Relaxed structures from a DFT study of the 180° domain wall on (21-30) in wurtzite Al0.083Ga0.917N

They can include metastable forms and reference structures, such as a clean host or a free molecule. Learned potentials proposed many of the starting structures, and made any amorphous part.

The alloy with the wall at one place (Al9Ga99N108), relaxed in r2SCAN+rVV10:
216
Lattice="10.3201 0 0 0 8.3878 0 -0.0086 2.9934 28.1246" pbc="T T T"
N 2.772 0.242 0.383
N 7.975 0.248 0.404
Ga 4.741 0.268 0.405
Al 9.883 0.258 0.387
N 0.174 1.98 0.728
Ga 2.156 2.006 0.746
Ga 7.326 2.008 0.74
N 5.345 2.04 0.786
N 2.758 5.648 1.437
N 7.916 5.638 1.437
Ga 9.898 5.656 1.446
Ga 4.737 5.645 1.462
Ga 2.123 7.43 1.737
Ga 7.302 7.428 1.742
N 0.179 7.465 1.715
N 5.366 7.438 1.762
N 2.828 2.643 2.442
Al 4.721 2.639 2.449
N 7.941 2.645 2.449
Ga 9.88 2.637 2.431
N 0.203 4.429 2.789
Ga 2.146 4.43 2.786
N 5.339 4.388 2.795
Ga 7.286 4.433 2.788
N 2.767 8.033 3.476
N 7.927 8.041 3.483
Ga 9.876 8.046 3.474
Ga 4.714 8.052 3.491
Ga 2.156 1.45 3.833
Ga 7.278 1.447 3.828
N 0.208 1.45 3.827
N 5.318 1.492 3.841
N 2.772 5.034 4.522
Ga 4.716 5.02 4.532
N 7.925 5.03 4.524
Ga 9.876 5.03 4.522
N 0.187 6.835 4.854
Ga 2.136 6.833 4.862
N 5.351 6.828 4.858
Ga 7.298 6.834 4.862
N 2.827 2.041 5.559
Al 4.724 2.048 5.554
N 7.931 2.044 5.553
Ga 9.878 2.043 5.553
N 0.206 3.836 5.905
Ga 2.156 3.833 5.912
N 5.32 3.807 5.94
Ga 7.279 3.836 5.908
N 2.77 7.431 6.599
Ga 4.717 7.432 6.592
N 7.927 7.434 6.597
Ga 9.878 7.434 6.592
N 0.197 0.845 6.936
Ga 2.145 0.848 6.936
Ga 7.288 0.845 6.935
N 5.336 0.865 6.898
N 2.826 4.436 7.636
Al 4.722 4.433 7.625
N 7.933 4.437 7.631
Ga 9.878 4.436 7.631
N 0.199 6.233 7.974
Ga 2.147 6.226 7.985
N 5.333 6.192 7.962
Ga 7.288 6.232 7.977
N 2.772 1.442 8.675
N 7.926 1.446 8.666
Ga 9.877 1.445 8.667
Ga 4.718 1.452 8.652
N 0.199 3.242 9.016
Ga 2.148 3.249 9.021
Ga 7.288 3.244 9.016
N 5.334 3.27 8.984
N 2.755 6.805 9.743
Ga 4.707 6.825 9.697
N 7.937 6.831 9.705
Ga 9.887 6.827 9.711
N 5.348 8.629 10.034
Ga 7.297 8.629 10.049
N 0.19 8.632 10.052
Ga 2.136 8.624 10.054
Ga 4.709 3.845 10.737
N 7.938 3.841 10.746
Ga 9.888 3.846 10.75
N 2.756 3.884 10.759
N 0.244 5.639 11.094
Al 2.139 5.638 11.093
N 5.355 5.641 11.088
Ga 7.295 5.637 11.089
N 2.772 9.234 11.782
Ga 4.716 9.232 11.771
N 7.928 9.227 11.782
Ga 9.875 9.234 11.782
N 0.189 2.641 12.137
Ga 2.134 2.645 12.124
N 5.349 2.642 12.119
Ga 7.295 2.638 12.124
N 2.758 6.226 12.784
Ga 4.705 6.234 12.821
N 7.945 6.238 12.818
Ga 9.888 6.232 12.825
N 0.195 8.031 13.168
Ga 2.134 8.027 13.167
N 5.352 8.028 13.16
Ga 7.293 8.027 13.172
N 2.779 3.235 13.861
Ga 4.714 3.245 13.863
N 7.939 3.237 13.861
Ga 9.877 3.247 13.878
N 0.185 5.032 14.191
Ga 2.163 5.027 14.177
N 5.334 5.031 14.177
Ga 7.314 5.026 14.17
N 2.759 8.638 14.88
N 7.923 8.643 14.88
Ga 4.735 8.661 14.873
Ga 9.898 8.663 14.878
N 0.188 2.043 15.237
Ga 2.162 2.028 15.23
N 5.341 2.043 15.225
Ga 7.313 2.025 15.223
Ga 0.259 5.647 16.029
N 2.24 5.602 16.044
Ga 5.397 5.642 16.022
N 7.373 5.629 16.015
Ga 2.829 7.391 16.368
N 4.804 7.418 16.362
Ga 7.989 7.396 16.366
N 9.966 7.416 16.366
N 7.377 2.648 17.062
Ga 0.259 2.656 17.076
N 2.243 2.686 17.063
Ga 5.396 2.658 17.068
Al 2.847 4.427 17.375
N 4.734 4.438 17.379
Ga 8.009 4.429 17.372
N 9.945 4.439 17.392
Ga 0.272 8.036 18.073
N 2.211 8.041 18.077
Ga 5.434 8.035 18.069
N 7.375 8.034 18.078
Ga 2.848 9.842 18.415
N 4.789 9.824 18.422
Ga 8.01 9.832 18.416
N 9.955 9.831 18.43
Ga 0.291 5.032 19.123
N 2.248 4.993 19.093
Ga 5.413 5.03 19.113
N 7.363 5.031 19.11
Ga 2.85 6.818 19.45
N 4.796 6.835 19.456
Ga 8.01 6.825 19.461
N 9.959 6.828 19.456
Ga 0.28 10.435 20.162
Ga 5.422 10.437 20.154
N 7.371 10.431 20.152
N 2.23 10.469 20.154
Al 2.832 3.842 20.483
N 4.733 3.838 20.492
Ga 8.018 3.839 20.492
N 9.97 3.852 20.533
Ga 0.269 7.423 21.19
N 2.216 7.433 21.176
Ga 5.431 7.43 21.189
N 7.38 7.428 21.196
Ga 2.85 9.234 21.521
N 4.797 9.229 21.533
Ga 8.01 9.231 21.534
N 9.957 9.224 21.533
Al 0.275 4.434 22.218
N 2.178 4.423 22.166
Ga 5.42 4.433 22.212
N 7.364 4.433 22.219
Ga 2.839 6.22 22.558
N 4.789 6.23 22.573
Ga 8.019 6.224 22.578
N 9.974 6.185 22.561
Ga 0.27 9.835 23.263
N 2.217 9.826 23.258
Ga 5.429 9.83 23.266
N 7.379 9.831 23.271
Ga 2.841 3.247 23.579
N 4.79 3.243 23.605
Ga 8.022 3.246 23.603
N 9.975 3.268 23.57
Ga 0.26 6.824 24.296
N 2.208 6.822 24.291
Ga 5.439 6.828 24.301
N 7.394 6.799 24.33
Ga 2.854 8.619 24.632
N 4.801 8.624 24.648
Ga 8.013 8.617 24.643
N 9.957 8.631 24.643
Ga 0.26 3.842 25.336
N 2.202 3.844 25.316
Ga 5.443 3.84 25.336
N 7.394 3.881 25.338
Ga 2.85 5.629 25.682
N 4.787 5.628 25.685
Al 8.007 5.631 25.686
N 9.895 5.629 25.675
Ga 0.272 9.241 26.385
N 2.209 9.226 26.364
Ga 5.433 9.238 26.387
N 7.371 9.236 26.374
Ga 2.832 11.017 26.667
N 4.814 11.026 26.69
Ga 8.001 11.024 26.68
N 9.988 11.034 26.724
N 2.208 6.245 27.384
N 7.391 6.226 27.351
Ga 0.232 6.251 27.382
Ga 5.41 6.259 27.396
Ga 2.826 8.013 27.727
N 4.803 8.03 27.742
Ga 7.984 8.004 27.725
N 9.957 8.026 27.734
